Relaxed structures from a DFT study of Re on Ga's site in GaAs (F-43m)

They can include metastable forms and reference structures, such as a clean host or a free molecule. Learned potentials proposed many of the starting structures, and made any amorphous part.

A periodic cell (As108Ga107Re, charge +1, net moment 1 μB), relaxed in HSE06:
216
Lattice="0 0 -17.0037 17.0042 0 0 0 -17.0043 0" pbc="T T T"
Ga 14.158 -14.159 -16.968
Ga 11.341 -11.341 -17
Ga 5.664 -5.664 -17
Ga 2.846 -2.846 -16.969
Re 0.007 -0.006 -16.997
As 1.387 -15.617 -15.612
As 7.088 -15.587 -15.586
As 12.74 -15.588 -15.585
As 4.242 -12.762 -15.582
As 9.917 -12.752 -15.588
As 15.588 -12.741 -15.585
As 1.417 -9.916 -15.586
As 7.081 -9.922 -15.587
As 12.752 -9.917 -15.588
As 4.252 -7.087 -15.587
As 9.922 -7.081 -15.587
As 15.587 -7.088 -15.586
As 1.416 -4.263 -15.584
As 7.087 -4.252 -15.587
As 12.762 -4.242 -15.582
As 4.263 -1.416 -15.584
As 9.916 -1.417 -15.586
As 15.617 -1.387 -15.612
Ga 14.159 -16.979 -14.159
Ga 5.67 -14.175 -14.169
Ga 11.328 -14.162 -14.163
Ga 16.979 -14.159 -14.158
Ga 2.83 -11.334 -14.169
Ga 8.501 -11.335 -14.169
Ga 14.162 -11.328 -14.164
Ga 0.001 -8.502 -14.167
Ga 5.67 -8.503 -14.169
Ga 11.335 -8.501 -14.169
Ga 2.842 -5.676 -14.163
Ga 8.503 -5.67 -14.169
Ga 14.175 -5.67 -14.169
Ga 0.023 -2.846 -14.157
Ga 5.676 -2.842 -14.163
Ga 11.334 -2.83 -14.169
Ga 2.846 -0.023 -14.157
Ga 8.502 0 -14.167
As 4.247 -15.585 -12.753
As 9.918 -15.587 -12.752
As 1.419 -12.758 -12.754
As 7.083 -12.754 -12.754
As 12.751 -12.751 -12.752
As 4.25 -9.921 -12.754
As 9.918 -9.918 -12.754
As 15.587 -9.918 -12.752
As 1.417 -7.086 -12.752
As 7.086 -7.086 -12.753
As 12.754 -7.083 -12.754
As 4.253 -4.254 -12.751
As 9.921 -4.25 -12.754
As 15.585 -4.247 -12.753
As 7.086 -1.417 -12.752
As 12.758 -1.419 -12.754
As 15.585 -15.585 -12.741
As 1.419 -1.419 -12.742
Ga 11.338 -16.999 -11.335
Ga 2.833 -14.172 -11.33
Ga 8.501 -14.169 -11.335
Ga 14.162 -14.162 -11.328
Ga 5.669 -11.336 -11.336
Ga 11.334 -11.334 -11.334
Ga 17 -11.338 -11.336
Ga 2.835 -8.504 -11.335
Ga 8.502 -8.502 -11.335
Ga 14.17 -8.501 -11.335
Ga 0.005 -5.668 -11.335
Ga 5.671 -5.671 -11.333
Ga 11.336 -5.669 -11.336
Ga 2.842 -2.842 -11.329
Ga 8.504 -2.835 -11.335
Ga 14.172 -2.833 -11.331
Ga 0.001 -0.001 -11.327
Ga 5.668 -0.005 -11.335
As 1.417 -15.587 -9.916
As 7.084 -15.588 -9.921
As 12.752 -15.586 -9.917
As 4.251 -12.753 -9.92
As 9.918 -12.753 -9.919
As 15.586 -12.752 -9.917
As 1.417 -9.921 -9.921
As 7.085 -9.919 -9.919
As 12.753 -9.918 -9.919
As 4.251 -7.086 -9.919
As 9.919 -7.085 -9.92
As 15.588 -7.084 -9.921
As 1.418 -4.252 -9.917
As 7.086 -4.252 -9.919
As 12.753 -4.251 -9.92
As 4.252 -1.418 -9.917
As 9.921 -1.417 -9.921
As 15.587 -1.417 -9.916
Ga 0 -14.169 -8.502
Ga 5.671 -14.169 -8.503
Ga 11.334 -14.169 -8.5
Ga 2.835 -11.335 -8.502
Ga 8.502 -11.335 -8.502
Ga 14.169 -11.334 -8.5
Ga -0.001 -8.503 -8.501
Ga 5.669 -8.502 -8.502
Ga 11.335 -8.502 -8.502
Ga 2.836 -5.67 -8.501
Ga 8.502 -5.669 -8.502
Ga 14.169 -5.671 -8.503
Ga 0 -2.836 -8.502
Ga 5.67 -2.836 -8.501
Ga 11.335 -2.835 -8.502
Ga 2.836 0 -8.502
Ga 8.503 0.001 -8.501
Ga 14.169 0 -8.502
As 4.252 -15.587 -7.088
As 9.921 -15.588 -7.083
As 15.587 -15.587 -7.088
As 1.417 -12.752 -7.087
As 7.086 -12.753 -7.086
As 12.753 -12.753 -7.084
As 4.251 -9.918 -7.085
As 9.919 -9.919 -7.085
As 15.588 -9.921 -7.083
As 1.417 -7.083 -7.083
As 7.085 -7.085 -7.085
As 12.753 -7.086 -7.086
As 4.251 -4.252 -7.085
As 9.918 -4.251 -7.085
As 15.586 -4.252 -7.088
As 1.417 -1.417 -7.088
As 7.083 -1.417 -7.084
As 12.752 -1.417 -7.087
Ga 5.667 -16.999 -5.668
Ga 2.842 -14.162 -5.676
Ga 8.504 -14.169 -5.669
Ga 14.171 -14.171 -5.673
Ga 0.004 -11.338 -5.667
Ga 5.671 -11.333 -5.67
Ga 11.336 -11.336 -5.668
Ga 2.835 -8.501 -5.669
Ga 8.502 -8.502 -5.669
Ga 14.169 -8.504 -5.669
Ga 5.669 -5.669 -5.668
Ga 11.334 -5.671 -5.67
Ga 16.999 -5.667 -5.668
Ga 2.833 -2.833 -5.674
Ga 8.501 -2.835 -5.669
Ga 14.162 -2.842 -5.676
Ga 0 0 -5.677
Ga 11.338 -0.004 -5.667
As 1.419 -15.584 -4.264
As 7.086 -15.587 -4.253
As 4.253 -12.751 -4.253
As 9.921 -12.753 -4.25
As 1.416 -9.917 -4.253
As 7.086 -9.918 -4.251
As 12.753 -9.921 -4.25
As 9.918 -7.086 -4.251
As 15.587 -7.086 -4.252
As 12.751 -4.253 -4.253
As 1.419 -4.246 -4.251
As 4.246 -1.419 -4.251
As 9.917 -1.416 -4.253
As 15.584 -1.419 -4.264
As 12.759 -15.585 -4.248
As 15.585 -12.759 -4.248
As 4.25 -7.083 -4.25
As 7.083 -4.25 -4.25
Ga 2.845 -16.979 -2.848
Ga 0.024 -14.161 -2.844
Ga 5.676 -14.162 -2.841
Ga 11.335 -14.174 -2.835
Ga 2.841 -11.327 -2.841
Ga 8.504 -11.334 -2.834
Ga 14.174 -11.335 -2.835
Ga 0 -8.502 -2.836
Ga 5.67 -8.501 -2.834
Ga 11.335 -8.504 -2.834
Ga 2.83 -5.67 -2.834
Ga 8.501 -5.67 -2.834
Ga 14.163 -5.677 -2.841
Ga 5.67 -2.83 -2.834
Ga 11.327 -2.842 -2.841
Ga 16.978 -2.845 -2.848
Ga 8.502 0 -2.836
Ga 14.161 -0.024 -2.844
As 4.264 -15.588 -1.42
As 9.916 -15.586 -1.419
As 15.628 -15.628 -1.385
As 7.087 -12.752 -1.417
As 12.763 -12.763 -1.422
As 1.416 -12.74 -1.421
As 4.252 -9.917 -1.417
As 9.923 -9.923 -1.416
As 15.586 -9.916 -1.418
As 1.417 -7.088 -1.418
As 7.082 -7.082 -1.415
As 12.752 -7.087 -1.417
As 9.917 -4.252 -1.417
As 15.588 -4.264 -1.42
As 4.242 -4.242 -1.422
As 1.384 -1.384 -1.397
As 7.088 -1.417 -1.418
As 12.74 -1.416 -1.421
Ga 2.848 -14.156 -0.039
Ga 8.502 -14.169 0
Ga 0 -11.325 0
Ga 5.664 -11.34 -0.004
Ga 2.836 -8.502 0
Ga 8.502 -8.503 -0.001
Ga 14.169 -8.502 0
Ga 0.001 -5.679 0.001
Ga 11.34 -5.664 -0.004
Ga 8.502 -2.836 0
Ga 14.156 -2.848 -0.039
Ga 5.679 -0.001 0.001
Ga 11.325 0 0

A periodic cell (As108Ga107Re), relaxed in HSE06:
216
Lattice="0 0 -17.0037 17.0042 0 0 0 -17.0043 0" pbc="T T T"
Ga 14.172 -14.172 -16.997
Ga 2.834 -2.834 -16.997
Re 0.003 -0.003 -17.001
As 1.384 -15.621 -15.62
As 7.085 -15.588 -15.587
As 12.749 -15.585 -15.586
As 4.247 -12.756 -15.587
As 9.918 -12.753 -15.587
As 15.585 -12.749 -15.586
As 1.416 -9.919 -15.588
As 7.084 -9.92 -15.587
As 12.753 -9.918 -15.587
As 4.251 -7.086 -15.587
As 9.92 -7.084 -15.587
As 15.587 -7.085 -15.587
As 1.419 -4.255 -15.585
As 7.086 -4.251 -15.587
As 12.756 -4.247 -15.587
As 4.255 -1.419 -15.585
As 9.919 -1.416 -15.588
As 15.621 -1.384 -15.62
Ga 14.172 -16.996 -14.172
Ga 5.668 -14.172 -14.171
Ga 11.335 -14.169 -14.169
Ga 16.996 -14.172 -14.172
Ga 2.833 -11.336 -14.171
Ga 8.502 -11.336 -14.17
Ga 14.169 -11.335 -14.169
Ga 0 -8.502 -14.17
Ga 5.668 -8.503 -14.17
Ga 11.336 -8.502 -14.17
Ga 2.836 -5.67 -14.169
Ga 8.503 -5.668 -14.17
Ga 14.172 -5.668 -14.171
Ga 0.007 -2.834 -14.17
Ga 5.67 -2.836 -14.169
Ga 11.336 -2.833 -14.171
Ga 2.834 -0.007 -14.17
Ga 8.502 0 -14.17
As 4.249 -15.587 -12.755
As 9.918 -15.587 -12.753
As 1.417 -12.756 -12.757
As 7.084 -12.754 -12.754
As 12.753 -12.753 -12.753
As 4.251 -9.92 -12.754
As 9.919 -9.919 -12.753
As 15.587 -9.918 -12.753
As 1.417 -7.086 -12.753
As 7.085 -7.085 -12.753
As 12.754 -7.084 -12.754
As 4.251 -4.251 -12.753
As 9.92 -4.25 -12.754
As 15.587 -4.249 -12.755
As 7.086 -1.417 -12.753
As 12.756 -1.417 -12.757
As 15.586 -15.586 -12.748
As 1.419 -1.419 -12.749
Ga 11.339 -17.003 -11.338
Ga 2.833 -14.172 -11.336
Ga 8.502 -14.171 -11.335
Ga 14.169 -14.169 -11.334
Ga 5.668 -11.337 -11.336
Ga 11.336 -11.336 -11.336
Ga 17.002 -11.339 -11.338
Ga 2.834 -8.503 -11.336
Ga 8.502 -8.502 -11.336
Ga 14.171 -8.502 -11.335
Ga 0.002 -5.667 -11.337
Ga 5.668 -5.668 -11.336
Ga 11.337 -5.668 -11.336
Ga 2.836 -2.836 -11.334
Ga 8.503 -2.834 -11.336
Ga 14.172 -2.833 -11.336
Ga 0.001 -0.001 -11.336
Ga 5.667 -0.002 -11.337
As 1.417 -15.588 -9.919
As 7.084 -15.588 -9.92
As 12.753 -15.587 -9.918
As 4.25 -12.754 -9.92
As 9.919 -12.753 -9.919
As 15.587 -12.753 -9.918
As 1.417 -9.92 -9.921
As 7.085 -9.919 -9.919
As 12.753 -9.919 -9.919
As 4.251 -7.085 -9.919
As 9.919 -7.085 -9.919
As 15.588 -7.084 -9.92
As 1.417 -4.251 -9.918
As 7.085 -4.251 -9.919
As 12.754 -4.25 -9.92
As 4.251 -1.417 -9.919
As 9.921 -1.417 -9.921
As 15.588 -1.417 -9.919
Ga 0 -14.171 -8.502
Ga 5.669 -14.171 -8.503
Ga 11.336 -14.171 -8.501
Ga 2.834 -11.337 -8.502
Ga 8.502 -11.336 -8.502
Ga 14.171 -11.336 -8.501
Ga 0 -8.503 -8.501
Ga 5.668 -8.502 -8.502
Ga 11.336 -8.502 -8.502
Ga 2.834 -5.668 -8.502
Ga 8.502 -5.668 -8.502
Ga 14.171 -5.669 -8.503
Ga 0 -2.834 -8.502
Ga 5.668 -2.834 -8.502
Ga 11.337 -2.834 -8.502
Ga 2.834 0 -8.502
Ga 8.503 0 -8.501
Ga 14.171 0 -8.502
As 4.251 -15.587 -7.086
As 9.92 -15.588 -7.084
As 15.587 -15.587 -7.085
As 1.417 -12.753 -7.086
As 7.085 -12.753 -7.086
As 12.754 -12.754 -7.084
As 4.251 -9.919 -7.086
As 9.919 -9.919 -7.085
As 15.588 -9.92 -7.084
As 1.417 -7.084 -7.084
As 7.085 -7.085 -7.085
As 12.753 -7.085 -7.086
As 4.251 -4.251 -7.085
As 9.919 -4.251 -7.085
As 15.587 -4.251 -7.086
As 1.417 -1.416 -7.086
As 7.084 -1.417 -7.084
As 12.753 -1.417 -7.086
Ga 5.666 -17.003 -5.666
Ga 2.835 -14.169 -5.67
Ga 8.503 -14.171 -5.668
Ga 14.171 -14.171 -5.667
Ga 0.001 -11.339 -5.666
Ga 5.669 -11.336 -5.668
Ga 11.337 -11.337 -5.668
Ga 2.834 -8.502 -5.668
Ga 8.502 -8.502 -5.668
Ga 14.171 -8.503 -5.668
Ga 5.668 -5.668 -5.668
Ga 11.336 -5.668 -5.668
Ga 17.003 -5.666 -5.666
Ga 2.833 -2.833 -5.668
Ga 8.502 -2.834 -5.668
Ga 14.169 -2.835 -5.67
Ga 0 0 -5.667
Ga 11.339 -0.001 -5.666
As 1.418 -15.585 -4.255
As 7.086 -15.587 -4.252
As 4.251 -12.753 -4.252
As 9.92 -12.754 -4.251
As 1.417 -9.918 -4.252
As 7.085 -9.919 -4.251
As 12.754 -9.92 -4.251
As 4.25 -7.084 -4.251
As 9.919 -7.085 -4.251
As 15.587 -7.086 -4.252
As 7.084 -4.25 -4.251
As 12.753 -4.251 -4.252
As 9.918 -1.417 -4.252
As 15.585 -1.418 -4.256
As 12.757 -15.587 -4.248
As 15.587 -12.757 -4.248
As 1.417 -4.248 -4.248
As 4.248 -1.417 -4.248
Ga 2.832 -16.996 -2.832
Ga 0.007 -14.172 -2.832
Ga 5.67 -14.169 -2.835
Ga 11.337 -14.171 -2.833
Ga 2.835 -11.335 -2.836
Ga 8.503 -11.336 -2.834
Ga 14.171 -11.337 -2.833
Ga 0 -8.502 -2.834
Ga 5.669 -8.502 -2.834
Ga 11.336 -8.503 -2.834
Ga 2.833 -5.668 -2.833
Ga 8.502 -5.669 -2.834
Ga 14.169 -5.67 -2.835
Ga 5.668 -2.833 -2.833
Ga 11.335 -2.835 -2.836
Ga 16.996 -2.832 -2.832
Ga 8.502 0 -2.834
Ga 14.173 -0.007 -2.832
As 4.256 -15.586 -1.419
As 9.919 -15.587 -1.417
As 15.623 -15.623 -1.382
As 7.086 -12.753 -1.418
As 12.757 -12.757 -1.418
As 1.418 -12.749 -1.419
As 4.251 -9.918 -1.418
As 9.92 -9.92 -1.416
As 15.587 -9.919 -1.417
As 1.417 -7.085 -1.417
As 7.084 -7.084 -1.416
As 12.753 -7.086 -1.418
As 9.918 -4.251 -1.418
As 15.586 -4.256 -1.419
As 4.249 -4.249 -1.418
As 1.385 -1.385 -1.384
As 7.085 -1.417 -1.417
As 12.749 -1.418 -1.419
Ga 2.832 -14.172 -0.008
Ga 8.502 -14.171 0
Ga 0 -11.337 0
Ga 5.666 -11.339 -0.002
Ga 11.339 -11.339 0.001
Ga 2.834 -8.502 0
Ga 8.503 -8.503 0
Ga 14.171 -8.502 0
Ga 0.001 -5.668 0
Ga 5.667 -5.667 0.002
Ga 11.339 -5.666 -0.002
Ga 8.502 -2.834 0
Ga 14.172 -2.832 -0.008
Ga 5.668 0 0
Ga 11.337 0 0
